Relaxed structures from a DFT study of these cases:
- bulk polar (Pca21) Hf0.5Zr0.5O2; ordered alloy, stress-free
- bulk fcc Ir; stress-free
- a shorted capacitor of polar (Pca21) Hf0.5Zr0.5O2 (001) between Ir(110) electrodes; 8 cation planes thick, ordered alloy, fcc Ir strained to fit the film, abrupt single-domain model

They can include metastable forms, forms that only their symmetry keeps from distorting, and reference structures, such as a clean host or a free molecule. Many lattices were held, and may come from another functional. Learned potentials proposed many of the starting structures, and made any amorphous part.

A periodic stack of film and electrode (24 Hf, 56 Ir, 96 O and 24 Zr atoms), relaxed in r2SCAN+rVV10 with its third lattice vector free:
200
Lattice="5.2453 0 0 0.0046 15.1053 0 0.6057 0.1712 31.1444" pbc="T T T"
Zr 2.422 7.675 0.049
Hf 5.046 9.886 0.148
Zr 2.427 12.77 0.102
Hf 5.051 14.955 0.112
O 3.316 0.931 0.698
O 0.707 1.601 0.662
O 3.348 5.934 0.652
O 0.685 6.603 0.716
O 3.303 10.991 0.696
O 0.67 11.66 0.717
O 4.006 3.551 1.19
O 1.362 3.991 1.189
O 3.977 8.571 1.355
O 1.344 8.989 1.353
O 3.986 13.649 1.364
O 1.34 14.07 1.364
Hf 0.149 2.607 2.489
Zr 2.772 4.957 2.494
Hf 0.159 7.604 2.585
Zr 2.768 10.001 2.589
Hf 0.154 12.659 2.59
Zr 2.784 15.058 2.601
O 4.56 0.911 3.237
O 1.898 1.654 3.211
O 4.529 5.918 3.238
O 1.925 6.657 3.22
O 1.923 11.72 3.238
O 4.555 10.95 3.25
O 3.834 3.567 3.756
O 1.188 3.982 3.76
O 3.849 8.603 3.838
O 1.206 9.004 3.838
O 3.857 13.648 3.845
O 1.211 14.053 3.846
Zr 2.429 2.611 5.066
Hf 5.05 4.924 5.06
Zr 2.439 7.625 5.103
Hf 5.058 9.957 5.104
Zr 2.439 12.677 5.118
Hf 5.064 15.008 5.101
O 3.279 0.875 5.727
O 3.291 5.893 5.74
O 0.649 6.641 5.749
O 3.284 10.931 5.739
O 0.667 1.615 5.773
O 0.653 11.688 5.767
O 4 3.554 6.323
O 1.355 3.978 6.325
O 3.998 8.592 6.355
O 1.355 9.001 6.353
O 4.003 13.643 6.362
O 1.356 14.05 6.361
Hf 0.153 2.613 7.604
Zr 2.775 4.944 7.612
Hf 5.393 7.632 7.613
Zr 2.768 9.979 7.624
Hf 5.395 12.677 7.619
Zr 2.772 15.028 7.626
O 1.926 6.678 8.245
O 4.551 0.898 8.285
O 1.912 1.646 8.283
O 4.55 5.913 8.284
O 4.553 10.954 8.273
O 1.927 11.724 8.25
O 3.849 3.559 8.872
O 1.204 3.98 8.878
O 3.848 8.595 8.867
O 1.2 9.013 8.871
O 3.85 13.642 8.88
O 1.209 14.057 8.877
Hf 5.045 4.928 10.142
Zr 2.424 7.634 10.139
Hf 5.042 9.972 10.132
Zr 2.424 12.664 10.142
Hf 5.057 15.004 10.133
Zr 2.429 2.607 10.159
O 3.248 10.911 10.729
O 3.277 0.855 10.768
O 0.652 1.61 10.847
O 3.26 5.875 10.76
O 0.631 6.668 10.767
O 0.624 11.717 10.763
O 3.997 3.548 11.42
O 1.345 3.984 11.422
O 3.975 8.588 11.383
O 1.334 9.026 11.388
O 3.996 13.635 11.415
O 1.335 14.052 11.402
Hf 5.393 7.657 12.628
Zr 2.77 15.006 12.634
Hf 5.418 2.609 12.685
Zr 2.777 4.984 12.669
Zr 2.766 10.001 12.651
Hf 5.407 12.656 12.659
O 4.607 5.878 13.231
O 1.951 6.752 13.206
O 4.602 10.88 13.151
O 1.963 11.781 13.192
O 1.996 1.687 13.271
O 4.529 0.884 13.363
O 3.867 8.567 13.914
O 1.207 9.053 13.912
O 1.257 14.075 13.943
O 3.906 3.559 13.955
O 1.253 4.02 13.971
O 3.837 13.628 13.964
Hf 5.03 5.034 15.145
Hf 4.994 9.992 15.108
Hf 5.046 14.913 15.131
Zr 2.457 2.653 15.175
Zr 2.362 7.74 15.173
Zr 2.359 12.628 15.241
O 3.132 10.787 15.429
O 0.788 1.575 15.545
O 3.133 5.88 15.516
O 0.423 11.869 15.505
O 0.553 6.796 15.663
O 3.706 1.109 16.233
O 3.875 3.688 16.511
O 1.201 3.948 16.498
O 3.867 8.613 16.504
O 1.185 9.157 16.474
O 3.934 13.661 16.52
O 1.241 14.212 16.536
Hf 5.204 2.347 17.303
Zr 2.659 5.152 17.447
O 2.071 12.009 17.457
Zr 2.702 10.124 17.569
Hf 5.406 12.635 17.649
Hf 5.346 7.801 17.731
O 4.489 5.991 17.835
Zr 2.784 14.927 17.786
O 1.773 1.61 17.887
O 1.97 7.062 17.882
O 4.613 10.801 17.998
Ir 1.719 6.035 19.693
Ir 4.343 1.547 19.787
Ir 1.762 1.625 19.927
Ir 4.37 9.676 19.859
Ir 5.587 3.715 19.972
Ir 4.337 5.999 19.955
Ir 1.707 9.652 20.025
Ir 1.683 13.686 19.992
Ir 4.324 13.703 19.96
Ir 3.267 3.686 20.925
Ir 3.013 11.701 21.068
O 1.605 4.809 21.225
Ir 5.648 11.642 21.167
Ir 2.99 7.832 21.339
Ir 5.611 7.824 21.348
Ir 3.018 0.188 21.63
Ir 5.638 0.176 21.589
Ir 4.249 5.799 22.593
Ir 1.722 2.186 22.712
Ir 1.691 9.792 22.738
Ir 4.31 9.804 22.654
Ir 4.337 2.175 22.858
Ir 1.628 5.934 22.885
Ir 1.708 13.343 22.868
Ir 4.327 13.357 22.855
Ir 3.009 7.84 24.035
Ir 5.6 7.853 24.049
Ir 5.612 4.041 24.128
Ir 5.634 0.24 24.199
Ir 3.01 0.25 24.233
Ir 2.992 4.05 24.154
Ir 3.013 11.517 24.248
Ir 5.624 11.512 24.251
Ir 1.678 6.001 25.502
Ir 4.3 5.993 25.489
Ir 1.689 2.141 25.563
Ir 4.321 2.139 25.563
Ir 1.699 9.54 25.592
Ir 4.316 9.553 25.609
Ir 1.712 13.493 25.618
Ir 4.332 13.507 25.611
Ir 2.996 4.072 26.85
Ir 5.619 4.101 26.854
Ir 3.003 11.522 26.924
Ir 5.631 11.548 26.939
Ir 2.999 0.347 27.156
Ir 5.621 0.359 27.159
Ir 3.004 7.615 27.234
Ir 5.626 7.614 27.219
Ir 1.695 9.696 28.213
Ir 4.316 9.689 28.229
Ir 1.688 13.389 28.229
Ir 4.314 13.387 28.217
Ir 1.675 2.31 28.368
Ir 4.317 2.306 28.378
Ir 1.696 5.739 28.503
Ir 4.304 5.734 28.489
O 1.653 3.919 29.74
O 4.286 3.984 29.739
O 4.312 8.995 30.065
O 1.7 9.059 30.066
O 4.33 14.034 30.071
O 1.688 14.093 30.066
Zr 3.04 2.799 31.079
Hf 5.666 5.08 31.09
